Relaxed point defects in ZnP2 (P43212)

Each is one defect in a periodic cell, named by the atoms that it adds and removes. Nearby atoms may have rearranged, and its site needn't be the most stable one. Unless it was free, the lattice is the bulk crystal's, which may come from another functional.

One interstitial N atom (NP64Zn32, charge +1), loosely relaxed in r2SCAN:
97
Lattice="10.1184 0 0 0 10.1184 0 0 0 18.4323" pbc="T T T"
Zn 3.246 0.786 0.919
Zn 8.278 0.788 0.913
Zn 3.238 5.868 0.924
Zn 8.291 5.867 0.942
P 1.543 4.181 1.057
P 6.6 4.17 1.074
P 1.553 9.214 1.071
P 6.596 9.205 1.098
P 2.48 2.618 2.223
P 7.513 2.597 2.258
P 4.985 5.046 2.309
P 10.045 5.036 2.306
P 2.463 7.658 2.279
P 7.525 7.663 2.309
P 4.977 10.083 2.323
P 10.05 10.106 2.279
P 4.078 3.47 3.487
P 9.145 3.451 3.48
P 4.067 8.527 3.53
P 9.187 8.536 3.5
Zn 0.745 1.807 3.57
Zn 5.759 1.78 3.629
Zn 0.738 6.81 3.658
Zn 5.763 6.831 3.673
Zn 8.219 9.469 5.393
Zn 3.329 4.334 5.531
Zn 8.366 4.349 5.492
Zn 3.245 9.461 5.537
P 1.56 1.023 5.591
P 6.617 1.032 5.691
P 1.637 6.034 5.691
P 6.687 6.041 5.683
N 0.106 0.627 6.41
P 0.058 5.099 6.845
P 5.09 0.068 6.886
P 2.472 2.566 6.9
P 7.516 2.633 6.913
P 5.12 5.143 6.887
P 2.541 7.646 6.909
P 7.588 7.682 6.912
P 9.776 9.712 7.564
P 0.942 3.518 8.1
P 5.952 3.516 8.124
P 6.016 8.591 8.117
Zn 4.261 1.799 8.275
Zn 9.297 6.708 8.297
Zn 4.336 6.889 8.278
P 1.015 8.253 8.33
Zn 9.247 2.016 8.368
Zn 6.856 4.234 10.175
Zn 1.851 4.273 10.153
Zn 6.893 9.33 10.167
P 3.524 0.899 10.31
P 8.552 5.913 10.331
P 3.538 5.978 10.306
Zn 1.856 9.308 10.285
P 8.568 0.924 10.35
P 5.147 0.029 11.544
P 2.615 2.471 11.499
P 0.092 5.079 11.532
P 5.139 5.095 11.547
P 7.676 7.518 11.496
P 0.078 0.047 11.564
P 7.654 2.484 11.552
P 2.638 7.504 11.565
P 0.997 1.615 12.743
P 0.98 6.643 12.745
P 6.059 6.658 12.734
P 6.028 1.599 12.752
Zn 4.347 3.306 12.901
Zn 9.425 3.307 12.908
Zn 9.412 8.347 12.899
Zn 4.387 8.354 12.919
Zn 1.759 0.702 14.768
Zn 6.811 0.699 14.769
Zn 1.748 5.757 14.778
Zn 6.814 5.76 14.765
P 3.442 4.071 14.92
P 8.51 4.08 14.92
P 3.457 9.136 14.919
P 8.505 9.128 14.915
P 7.641 2.453 16.139
P 5.015 4.977 16.104
P 10.07 4.98 16.121
P 2.584 7.513 16.142
P 7.64 7.509 16.147
P 5.022 10.034 16.118
P 10.076 10.033 16.104
P 2.585 2.446 16.15
P 4.158 1.542 17.338
P 9.206 1.538 17.33
P 4.15 6.6 17.332
P 9.204 6.607 17.346
Zn 0.781 3.23 17.483
Zn 5.846 3.238 17.484
Zn 0.786 8.291 17.484
Zn 5.847 8.285 17.494

One interstitial N atom (NP64Zn32, charge +3), loosely relaxed in r2SCAN:
97
Lattice="10.1184 0 0 0 10.1184 0 0 0 18.4323" pbc="T T T"
Zn 3.232 0.783 0.893
Zn 8.273 0.816 0.938
Zn 3.246 5.916 0.931
Zn 8.269 5.886 0.928
P 1.538 4.234 1.023
P 6.588 4.184 1.077
P 1.531 9.22 1.084
P 6.571 9.231 1.111
P 2.501 2.667 2.144
P 7.496 2.624 2.281
P 4.987 5.074 2.311
P 10.042 5.077 2.294
P 2.441 7.678 2.308
P 7.509 7.685 2.309
P 4.947 10.114 2.329
P 10.043 10.105 2.317
Zn 0.71 1.887 3.433
P 4.062 3.501 3.479
P 9.126 3.523 3.482
P 4.044 8.548 3.545
P 9.156 8.543 3.53
Zn 5.737 1.794 3.672
Zn 0.702 6.84 3.677
Zn 5.762 6.855 3.687
P 1.978 1.498 5.433
Zn 8.358 4.348 5.525
Zn 3.375 4.531 5.469
Zn 8.259 9.376 5.526
P 6.629 0.971 5.693
P 1.586 6.05 5.713
P 6.699 6.055 5.686
Zn 3.309 9.309 5.666
N 1.391 0.285 6.306
P 5.098 0.066 6.947
P 7.552 2.581 6.9
P 0.043 5.069 6.898
P 5.155 5.155 6.891
P 2.674 2.846 6.969
P 2.453 7.577 7.032
P 7.549 7.638 6.965
P 0.036 9.897 7.023
P 0.916 3.434 8.088
P 6.014 3.518 8.105
P 5.97 8.535 8.148
Zn 4.352 1.82 8.344
Zn 9.295 1.771 8.288
Zn 9.258 6.716 8.335
Zn 4.306 6.829 8.327
P 0.841 8.333 8.301
Zn 1.813 4.213 10.18
Zn 6.861 4.209 10.183
Zn 1.825 9.286 10.229
Zn 6.878 9.273 10.173
P 8.566 0.836 10.317
P 3.497 0.875 10.305
P 3.51 5.908 10.321
P 8.526 5.888 10.36
P 5.13 0.006 11.524
P 2.592 2.431 11.516
P 7.669 2.424 11.502
P 0.064 5.055 11.54
P 2.607 7.477 11.525
P 7.65 7.489 11.525
P 0.071 0.002 11.552
P 5.126 5.06 11.552
P 0.969 1.572 12.74
P 6.033 1.572 12.721
P 0.972 6.625 12.736
P 6.021 6.636 12.747
Zn 4.345 3.261 12.904
Zn 9.407 3.261 12.903
Zn 4.354 8.341 12.906
Zn 9.409 8.324 12.909
Zn 1.741 0.68 14.762
Zn 6.811 0.696 14.755
Zn 1.751 5.757 14.767
Zn 6.806 5.754 14.768
P 3.442 4.076 14.915
P 8.496 4.071 14.907
P 3.436 9.126 14.908
P 8.499 9.126 14.918
P 2.571 2.445 16.129
P 7.63 2.453 16.141
P 5.007 4.981 16.115
P 10.062 4.976 16.105
P 2.575 7.512 16.148
P 7.632 7.508 16.145
P 4.998 10.03 16.109
P 10.059 10.028 16.129
P 4.15 1.548 17.31
P 9.2 1.546 17.336
P 4.146 6.612 17.334
P 9.204 6.596 17.333
Zn 0.775 3.236 17.475
Zn 5.841 3.244 17.486
Zn 0.778 8.282 17.492
Zn 5.853 8.296 17.494

One interstitial N atom (NP64Zn32, charge -2, atomic moments summing to 0.5 μB), loosely relaxed in r2SCAN:
97
Lattice="10.1184 0 0 0 10.1184 0 0 0 18.4323" pbc="T T T"
Zn 3.194 0.488 0.675
N 1.442 1.547 0.938
Zn 8.326 0.746 0.97
Zn 3.277 5.898 1.006
Zn 8.241 5.908 0.979
P 6.618 4.148 1.097
P 1.481 4.402 1.113
P 1.627 8.893 1.054
P 6.573 9.232 1.101
P 0.377 0.414 1.849
P 2.196 2.631 2.123
P 4.909 -0.001 2.291
P 7.521 2.569 2.287
P 5.03 5.048 2.339
P 7.509 7.702 2.35
P 9.96 5.131 2.389
P 2.452 7.539 2.459
P 9.132 8.658 3.44
P 4.078 3.493 3.477
P 9.099 3.492 3.528
P 4.087 8.555 3.558
Zn 0.697 1.832 3.747
Zn 5.716 1.8 3.654
Zn 5.769 6.866 3.672
Zn 0.531 6.919 3.783
Zn 3.312 4.368 5.506
Zn 8.362 9.403 5.478
Zn 8.331 4.381 5.55
Zn 3.297 9.434 5.571
P 1.587 0.994 5.729
P 6.645 0.999 5.693
P 1.58 6.058 5.721
P 6.646 6.074 5.716
P 0.018 0.086 6.912
P 5.094 0.112 6.918
P 2.466 2.631 6.935
P 7.511 2.62 6.934
P 0.025 5.146 6.92
P 5.086 5.167 6.914
P 7.521 7.698 6.936
P 2.455 7.679 6.951
P 0.9 3.523 8.143
P 5.958 3.54 8.139
P 0.891 8.592 8.149
P 5.96 8.596 8.143
Zn 9.314 1.837 8.273
Zn 4.255 1.857 8.282
Zn 4.261 6.91 8.283
Zn 9.311 6.904 8.275
Zn 1.819 4.275 10.162
Zn 6.878 4.281 10.162
Zn 1.82 9.332 10.168
Zn 6.885 9.336 10.161
P 3.504 0.923 10.31
P 8.577 0.916 10.312
P 3.511 5.973 10.307
P 8.568 5.98 10.306
P 5.128 0.042 11.528
P 2.597 2.48 11.522
P 7.661 2.479 11.501
P 0.071 5.104 11.534
P 5.13 5.108 11.546
P 2.593 7.522 11.513
P 7.657 7.534 11.512
P 0.075 0.041 11.553
P 6.036 1.603 12.72
P 6.03 6.672 12.745
P 0.973 1.607 12.753
P 0.976 6.649 12.753
Zn 4.347 3.309 12.907
Zn 9.404 3.313 12.892
Zn 4.337 8.367 12.887
Zn 9.41 8.351 12.898
Zn 6.819 0.663 14.719
Zn 1.717 0.703 14.808
Zn 1.702 5.717 14.803
Zn 6.785 5.757 14.776
P 3.431 4.052 14.94
P 8.499 4.092 14.892
P 3.42 9.124 14.897
P 8.509 9.098 14.917
P 5.034 9.998 16.046
P 7.596 2.438 16.065
P 4.994 4.972 16.134
P 2.568 7.487 16.121
P 7.621 7.491 16.148
P 10.045 10.01 16.148
P 2.584 2.433 16.182
P 10.061 4.884 16.152
P 4.203 1.504 17.278
P 9.082 1.515 17.3
P 9.168 6.532 17.327
P 4.122 6.61 17.351
Zn 5.865 3.221 17.499
Zn 0.742 8.186 17.474
Zn 5.836 8.3 17.51
Zn 0.825 2.956 17.771

One interstitial N atom (NP64Zn32, atomic moments summing to 0.5 μB), loosely relaxed in r2SCAN:
97
Lattice="10.1184 0 0 0 10.1184 0 0 0 18.4323" pbc="T T T"
Zn 3.221 0.771 0.925
Zn 8.258 0.794 0.949
Zn 3.227 5.907 0.934
Zn 8.259 5.874 0.937
P 1.523 4.24 1.025
P 6.571 4.167 1.082
P 1.516 9.21 1.101
P 6.557 9.219 1.114
P 2.467 2.665 2.144
P 7.476 2.604 2.283
P 4.961 5.054 2.314
P 10.017 5.066 2.303
P 2.431 7.657 2.309
P 7.498 7.67 2.304
P 10.019 10.095 2.331
P 4.933 10.083 2.357
Zn 0.701 1.887 3.466
P 4.042 3.48 3.488
P 9.103 3.494 3.483
P 9.123 8.533 3.54
P 4.045 8.501 3.556
Zn 5.726 1.772 3.691
Zn 0.685 6.837 3.694
Zn 5.762 6.817 3.687
P 2.034 1.509 5.371
Zn 8.358 4.317 5.549
Zn 3.329 4.442 5.535
Zn 8.365 9.38 5.599
P 6.645 0.939 5.698
P 1.569 6.035 5.728
P 6.688 6.04 5.705
Zn 3.236 9.194 5.654
N 1.433 0.04 5.842
P 5.065 0.043 6.901
P 7.567 2.541 6.924
P 5.143 5.116 6.896
P 10.115 5.122 6.907
P 0.147 9.995 6.922
P 2.519 2.798 7.008
P 7.534 7.645 6.962
P 2.46 7.501 7.085
P 6.017 3.485 8.12
P 5.961 8.559 8.145
Zn 9.437 1.737 8.212
P 0.867 3.558 8.181
Zn 4.285 1.82 8.274
Zn 4.332 6.81 8.34
Zn 9.281 6.811 8.33
P 0.888 8.42 8.256
Zn 6.886 4.24 10.169
Zn 1.814 4.279 10.2
Zn 1.848 9.301 10.201
Zn 6.9 9.318 10.159
P 3.515 0.905 10.306
P 8.612 0.885 10.278
P 3.535 5.936 10.354
P 8.561 5.935 10.357
P 0.093 0.027 11.545
P 5.145 0.029 11.53
P 7.688 2.443 11.486
P 2.612 2.466 11.518
P 2.622 7.508 11.539
P 7.666 7.525 11.522
P 0.078 5.094 11.582
P 5.159 5.075 11.574
P 0.985 1.597 12.742
P 6.059 1.589 12.721
P 0.981 6.668 12.761
P 6.043 6.664 12.754
Zn 4.363 3.283 12.908
Zn 9.406 3.284 12.898
Zn 4.359 8.363 12.899
Zn 9.412 8.367 12.899
Zn 1.742 0.698 14.77
Zn 6.808 0.702 14.757
Zn 1.744 5.756 14.778
Zn 6.8 5.761 14.776
P 3.439 4.064 14.926
P 8.486 4.065 14.912
P 3.438 9.13 14.915
P 8.502 9.132 14.923
P 5.004 4.974 16.119
P 10.052 4.972 16.103
P 5.01 10.035 16.101
P 10.064 10.036 16.123
P 2.568 2.443 16.154
P 7.625 2.447 16.151
P 2.572 7.511 16.152
P 7.63 7.513 16.151
P 4.139 1.528 17.338
P 4.144 6.61 17.338
P 9.191 6.595 17.34
P 9.189 1.539 17.353
Zn 0.764 3.237 17.481
Zn 5.827 3.227 17.495
Zn 0.771 8.286 17.5
Zn 5.838 8.302 17.497

One interstitial N atom (NP64Zn32, charge +2, atomic moments summing to 0.6 μB), loosely relaxed in r2SCAN:
97
Lattice="10.1184 0 0 0 10.1184 0 0 0 18.4323" pbc="T T T"
Zn 3.248 0.788 0.906
Zn 8.283 0.792 0.917
Zn 3.243 5.866 0.913
Zn 8.297 5.869 0.942
P 1.546 4.18 1.061
P 6.609 4.172 1.072
P 1.558 9.213 1.066
P 6.603 9.207 1.094
P 2.489 2.615 2.223
P 7.522 2.601 2.261
P 4.988 5.043 2.302
P 10.054 5.035 2.31
P 2.468 7.655 2.271
P 7.528 7.663 2.308
P 4.98 10.088 2.313
P 10.057 10.096 2.278
P 4.082 3.473 3.488
P 9.15 3.454 3.489
P 4.071 8.526 3.515
P 9.19 8.53 3.499
Zn 0.747 1.8 3.553
Zn 5.76 1.783 3.629
Zn 0.745 6.813 3.655
Zn 5.766 6.83 3.667
Zn 8.21 9.456 5.385
Zn 3.328 4.344 5.527
Zn 8.364 4.344 5.498
Zn 3.284 9.437 5.532
P 1.556 1.006 5.602
P 6.624 1.03 5.689
P 1.627 6.035 5.701
P 6.687 6.037 5.676
N 0.131 0.573 6.408
P 5.101 0.069 6.889
P 2.459 2.565 6.895
P 7.519 2.629 6.915
P 0.051 5.091 6.855
P 5.119 5.146 6.885
P 2.502 7.654 6.926
P 7.588 7.672 6.914
P 9.749 9.705 7.573
P 0.932 3.509 8.108
P 5.949 3.517 8.12
P 6.02 8.588 8.115
Zn 4.265 1.802 8.271
Zn 9.289 6.698 8.304
Zn 4.341 6.891 8.28
Zn 9.236 2.014 8.389
P 1.002 8.248 8.363
Zn 6.857 4.235 10.17
Zn 1.842 4.266 10.16
Zn 6.892 9.327 10.166
P 3.51 0.904 10.306
P 8.545 5.915 10.339
P 3.52 5.977 10.306
Zn 1.853 9.321 10.296
P 8.567 0.915 10.359
P 5.143 0.04 11.529
P 2.612 2.474 11.504
P 7.655 2.487 11.548
P 0.085 5.082 11.533
P 5.14 5.109 11.536
P 7.672 7.523 11.499
P 0.078 0.049 11.574
P 2.629 7.504 11.567
P 0.994 1.62 12.748
P 6.027 1.605 12.743
P 0.974 6.647 12.746
P 6.053 6.668 12.736
Zn 4.347 3.309 12.9
Zn 9.423 3.307 12.91
Zn 9.409 8.349 12.902
Zn 4.388 8.37 12.919
Zn 1.761 0.702 14.769
Zn 6.81 0.7 14.762
Zn 1.753 5.76 14.777
Zn 6.812 5.763 14.762
P 3.445 4.077 14.919
P 8.508 4.084 14.918
P 3.455 9.14 14.921
P 8.502 9.13 14.913
P 2.585 2.452 16.147
P 7.643 2.456 16.137
P 5.018 4.98 16.105
P 10.071 4.983 16.121
P 2.585 7.515 16.14
P 7.643 7.51 16.145
P 5.023 10.036 16.119
P 10.07 10.033 16.109
P 4.161 1.549 17.329
P 9.212 1.545 17.328
P 4.153 6.604 17.328
P 9.208 6.606 17.345
Zn 0.786 3.235 17.482
Zn 5.847 3.241 17.483
Zn 0.789 8.288 17.483
Zn 5.851 8.286 17.491

One interstitial C atom (CP64Zn32, charge +2), loosely relaxed in r2SCAN:
97
Lattice="10.1184 0 0 0 10.1184 0 0 0 18.4323" pbc="T T T"
Zn 3.048 5.949 0.795
Zn 8.295 0.723 0.854
Zn 3.202 0.75 0.852
P 1.428 4.192 0.924
Zn 8.233 5.841 0.882
P 6.579 4.079 1.035
P 6.565 9.181 1.043
P 1.497 9.199 1.052
P 2.389 2.671 2.138
P 7.561 2.555 2.203
P 4.882 4.852 2.285
P 9.995 5.03 2.257
P 7.468 7.625 2.255
P 2.42 7.663 2.27
P 4.952 10.08 2.278
P 10.014 10.069 2.295
C 3.776 3.498 2.781
P 9.132 3.455 3.468
P 4.032 8.533 3.491
P 9.117 8.486 3.487
Zn 0.698 1.751 3.644
Zn 0.69 6.79 3.631
Zn 6.073 1.47 3.65
Zn 5.767 6.965 3.768
P 4.844 3.547 4.109
Zn 8.386 4.347 5.526
Zn 3.32 9.418 5.543
Zn 8.439 9.359 5.555
P 1.643 0.998 5.658
P 6.68 6.042 5.721
P 1.615 6.067 5.669
P 6.761 0.913 5.766
Zn 3.317 4.449 5.803
P 0.083 0.093 6.872
P 5.126 0.066 6.885
P 2.494 2.585 6.939
P 7.571 2.608 6.92
P 0.06 5.142 6.871
P 2.497 7.674 6.918
P 7.558 7.659 6.936
P 5.169 5.195 7.026
P 0.934 3.53 8.115
P 6.014 3.494 8.139
P 0.938 8.588 8.111
P 5.995 8.583 8.128
Zn 4.302 1.806 8.28
Zn 9.369 1.827 8.276
Zn 9.367 6.883 8.277
Zn 4.276 6.952 8.342
Zn 1.844 9.328 10.149
Zn 1.842 4.269 10.156
Zn 6.919 4.268 10.166
Zn 6.908 9.33 10.157
P 3.532 0.9 10.288
P 8.592 0.904 10.281
P 3.52 5.965 10.306
P 8.597 5.964 10.286
P 0.091 0.036 11.511
P 5.151 0.033 11.517
P 2.618 2.464 11.479
P 7.679 2.462 11.484
P 0.094 5.096 11.52
P 5.155 5.098 11.512
P 2.611 7.532 11.492
P 7.678 7.525 11.479
P 0.992 1.602 12.705
P 6.047 1.605 12.705
P 0.987 6.668 12.712
P 6.05 6.667 12.703
Zn 4.362 3.302 12.849
Zn 9.42 8.358 12.849
Zn 9.425 3.294 12.851
Zn 4.363 8.358 12.86
Zn 1.741 0.678 14.721
Zn 6.796 0.678 14.718
Zn 6.793 5.747 14.718
Zn 1.742 5.752 14.729
P 3.432 4.06 14.872
P 8.475 4.056 14.858
P 3.433 9.108 14.888
P 8.49 9.11 14.869
P 10.037 4.969 16.039
P 2.562 2.437 16.094
P 7.624 2.427 16.09
P 5.004 4.948 16.067
P 2.572 7.488 16.125
P 7.621 7.495 16.101
P 4.994 10.021 16.075
P 10.057 10.009 16.061
P 4.126 1.532 17.292
P 9.189 1.513 17.281
P 4.168 6.58 17.294
P 9.176 6.572 17.298
Zn 0.728 3.211 17.362
Zn 5.831 3.195 17.412
Zn 0.754 8.268 17.442
Zn 5.84 8.282 17.431

One interstitial C atom (CP64Zn32), loosely relaxed in r2SCAN:
97
Lattice="10.1184 0 0 0 10.1184 0 0 0 18.4323" pbc="T T T"
Zn 3.23 0.797 0.926
Zn 8.278 0.787 0.92
Zn 3.227 5.869 0.93
Zn 8.291 5.896 0.953
P 1.536 4.176 1.069
P 6.602 4.189 1.07
P 1.542 9.218 1.066
P 6.593 9.205 1.106
P 2.464 2.615 2.25
P 7.504 2.602 2.246
P 10.036 5.039 2.312
P 4.981 5.054 2.308
P 2.445 7.662 2.278
P 7.525 7.683 2.341
P 4.962 10.085 2.318
P 10.049 10.11 2.287
P 9.133 3.449 3.475
P 4.084 3.471 3.483
P 4.043 8.536 3.534
P 9.173 8.576 3.544
Zn 0.738 1.792 3.626
Zn 5.757 1.773 3.629
Zn 0.714 6.829 3.674
Zn 5.748 6.846 3.687
Zn 3.329 4.317 5.532
Zn 8.334 4.348 5.481
Zn 8.432 9.657 5.523
Zn 3.203 9.471 5.555
P 1.482 0.986 5.67
P 6.606 1.036 5.683
P 1.648 6.016 5.676
P 6.682 6.058 5.686
C 10.091 0.548 6.576
P 0.061 5.067 6.809
P 5.085 0.061 6.876
P 2.463 2.549 6.885
P 7.475 2.647 6.903
P 5.112 5.147 6.886
P 2.565 7.616 6.904
P 7.619 7.707 6.889
P 9.76 9.505 7.767
Zn 9.321 1.898 8.122
P 0.938 3.516 8.091
P 5.929 3.523 8.125
P 6.031 8.584 8.1
Zn 4.251 1.794 8.259
Zn 9.284 6.65 8.267
Zn 4.356 6.891 8.273
P 1.1 8.083 8.417
Zn 1.848 4.287 10.13
Zn 6.912 9.364 10.132
Zn 6.852 4.239 10.165
P 3.527 0.898 10.304
P 8.583 0.969 10.269
P 8.548 5.912 10.326
P 3.542 5.997 10.317
Zn 1.877 9.293 10.288
P 5.158 0.033 11.534
P 0.072 0.061 11.515
P 2.617 2.476 11.487
P 7.67 2.493 11.523
P 0.096 5.088 11.528
P 5.142 5.106 11.549
P 7.678 7.532 11.47
P 2.66 7.514 11.603
P 0.992 1.614 12.72
P 6.045 1.607 12.732
P 0.977 6.653 12.744
P 6.077 6.669 12.726
Zn 4.351 3.307 12.89
Zn 9.424 3.311 12.896
Zn 4.413 8.365 12.927
Zn 9.413 8.369 12.863
Zn 1.755 0.706 14.751
Zn 6.812 0.706 14.756
Zn 1.744 5.762 14.771
Zn 6.816 5.765 14.756
P 3.441 4.075 14.913
P 8.514 4.082 14.917
P 3.466 9.146 14.92
P 8.507 9.132 14.898
P 2.581 2.45 16.144
P 7.641 2.456 16.136
P 5.012 4.984 16.097
P 10.072 4.982 16.124
P 2.586 7.519 16.136
P 7.641 7.515 16.138
P 5.027 10.046 16.122
P 10.073 10.036 16.093
P 9.202 1.536 17.327
P 4.152 1.552 17.342
P 4.147 6.605 17.332
P 9.203 6.614 17.343
Zn 0.78 3.23 17.489
Zn 5.847 3.25 17.483
Zn 0.787 8.296 17.479
Zn 5.851 8.29 17.497

One interstitial C atom (CP64Zn32, charge -2), loosely relaxed in r2SCAN:
97
Lattice="10.1184 0 0 0 10.1184 0 0 0 18.4323" pbc="T T T"
Zn 3.011 0.874 0.774
Zn 8.337 0.775 0.897
P 1.596 4.013 0.937
Zn 3.175 5.766 0.931
Zn 8.359 5.842 0.949
P 6.639 4.174 1.059
P 1.54 9.158 1.063
P 6.609 9.239 1.069
C 2.253 2.535 1.571
P 4.917 0.101 2.237
P 7.58 2.6 2.204
P 0.016 4.984 2.27
P 5.003 5.079 2.289
P 2.491 7.637 2.256
P 7.55 7.674 2.259
P 10.089 10.114 2.304
P 2.901 2.213 3.149
P 9.134 3.487 3.474
P 9.177 8.529 3.486
P 4.096 8.607 3.461
Zn 5.894 1.779 3.636
Zn 0.737 6.793 3.619
Zn 5.775 6.893 3.618
Zn 0.636 1.821 3.706
P 4.434 3.649 3.786
Zn 8.345 4.379 5.502
Zn 8.422 9.404 5.535
Zn 3.266 9.462 5.485
P 1.519 0.983 5.736
P 6.719 0.973 5.674
Zn 3.339 4.435 5.657
P 1.619 6.069 5.696
P 6.644 6.071 5.694
P 5.116 0.105 6.844
P 2.464 2.61 6.918
P 7.555 2.62 6.904
P 0.041 5.143 6.867
P 2.488 7.699 6.926
P 7.548 7.679 6.915
P 0.031 0.044 6.987
P 5.135 5.196 6.993
P 0.906 3.529 8.114
P 6.003 3.513 8.128
P 5.987 8.621 8.098
Zn 4.283 1.838 8.236
P 0.915 8.528 8.176
Zn 9.328 1.845 8.271
Zn 9.334 6.866 8.261
Zn 4.293 6.959 8.289
Zn 1.837 4.293 10.122
Zn 6.906 4.266 10.148
Zn 6.898 9.352 10.127
Zn 1.843 9.336 10.155
P 3.53 0.919 10.273
P 8.577 0.93 10.292
P 3.52 5.999 10.282
P 8.584 5.964 10.288
P 0.089 0.06 11.509
P 5.15 0.056 11.516
P 2.622 2.488 11.468
P 7.677 2.481 11.502
P 0.099 5.114 11.52
P 5.153 5.124 11.497
P 2.621 7.547 11.499
P 7.675 7.541 11.466
P 1.003 1.617 12.708
P 6.045 1.621 12.724
P 0.992 6.686 12.719
P 6.055 6.68 12.708
Zn 4.367 3.333 12.846
Zn 9.418 8.377 12.849
Zn 9.43 3.313 12.865
Zn 4.369 8.368 12.867
Zn 1.771 0.681 14.725
Zn 6.822 0.695 14.734
Zn 1.769 5.783 14.741
Zn 6.791 5.775 14.747
P 3.46 4.1 14.862
P 8.477 4.08 14.861
P 3.455 9.107 14.887
P 8.517 9.131 14.875
P 10.048 5.002 16.018
P 5.032 10.024 16.049
P 2.591 2.453 16.055
P 7.634 2.451 16.114
P 5.014 4.978 16.092
P 2.596 7.501 16.149
P 7.636 7.519 16.115
P 10.086 10.028 16.072
P 4.135 1.53 17.263
P 9.226 1.553 17.285
P 9.198 6.592 17.297
Zn 0.767 3.275 17.367
P 4.156 6.59 17.351
Zn 5.832 3.228 17.49
Zn 0.775 8.273 17.476
Zn 5.855 8.31 17.485

One interstitial C atom (CP64Zn32, charge -1, atomic moments summing to 0.5 μB), loosely relaxed in r2SCAN:
97
Lattice="10.1184 0 0 0 10.1184 0 0 0 18.4323" pbc="T T T"
Zn 3.227 0.797 0.937
Zn 8.271 0.784 0.924
Zn 3.22 5.867 0.933
Zn 8.284 5.886 0.954
P 1.531 4.171 1.074
P 6.596 4.181 1.069
P 1.54 9.22 1.063
P 6.584 9.202 1.105
P 7.497 2.598 2.248
P 2.455 2.609 2.26
P 4.973 5.049 2.302
P 10.026 5.03 2.313
P 2.442 7.664 2.275
P 7.51 7.669 2.33
P 4.956 10.079 2.322
P 10.039 10.102 2.282
P 9.125 3.443 3.482
P 4.079 3.47 3.482
P 4.035 8.536 3.543
P 9.153 8.57 3.532
Zn 0.732 1.776 3.649
Zn 5.748 1.771 3.639
Zn 0.704 6.832 3.673
Zn 5.742 6.834 3.698
Zn 3.317 4.301 5.54
Zn 8.308 4.352 5.491
Zn 8.482 9.689 5.527
Zn 3.17 9.476 5.567
P 1.426 0.961 5.702
P 6.599 1.025 5.681
P 1.642 6.001 5.66
P 6.657 6.052 5.703
C 10.046 0.502 6.563
P 0.061 5.059 6.801
P 5.078 0.049 6.871
P 2.473 2.546 6.882
P 7.465 2.64 6.902
P 5.085 5.13 6.896
P 2.549 7.607 6.898
P 7.651 7.713 6.874
P 9.749 9.504 7.874
Zn 9.351 1.89 8.06
P 0.953 3.519 8.084
P 5.93 3.517 8.13
P 6.041 8.568 8.084
Zn 4.255 1.797 8.252
Zn 9.321 6.674 8.256
Zn 4.347 6.893 8.265
P 1.136 8.09 8.443
Zn 1.853 4.294 10.121
Zn 6.93 9.385 10.097
P 8.596 0.992 10.244
Zn 6.866 4.237 10.163
P 3.545 0.907 10.309
P 8.56 5.921 10.313
P 3.545 6.008 10.331
Zn 1.913 9.292 10.284
P 5.177 0.04 11.531
P 0.083 0.074 11.493
P 2.623 2.482 11.487
P 7.679 2.497 11.537
P 0.101 5.094 11.528
P 5.152 5.108 11.549
P 7.683 7.54 11.452
P 2.674 7.52 11.627
P 0.995 1.617 12.718
P 6.051 1.618 12.74
P 0.976 6.662 12.746
P 6.091 6.674 12.721
Zn 9.415 8.389 12.835
Zn 4.355 3.31 12.887
Zn 9.432 3.318 12.894
Zn 4.433 8.374 12.927
Zn 1.756 0.709 14.748
Zn 6.81 0.708 14.757
Zn 1.74 5.765 14.767
Zn 6.821 5.766 14.751
P 3.44 4.08 14.911
P 8.521 4.085 14.919
P 3.469 9.147 14.919
P 8.508 9.133 14.888
P 2.582 2.454 16.145
P 7.644 2.458 16.136
P 5.012 4.987 16.096
P 10.075 4.985 16.131
P 2.586 7.52 16.134
P 7.643 7.518 16.136
P 5.024 10.049 16.127
P 10.071 10.036 16.089
P 9.2 1.534 17.329
P 4.148 1.554 17.347
P 4.144 6.605 17.333
P 9.2 6.616 17.346
Zn 0.779 3.229 17.494
Zn 5.846 3.249 17.483
Zn 0.786 8.299 17.479
Zn 5.849 8.291 17.498
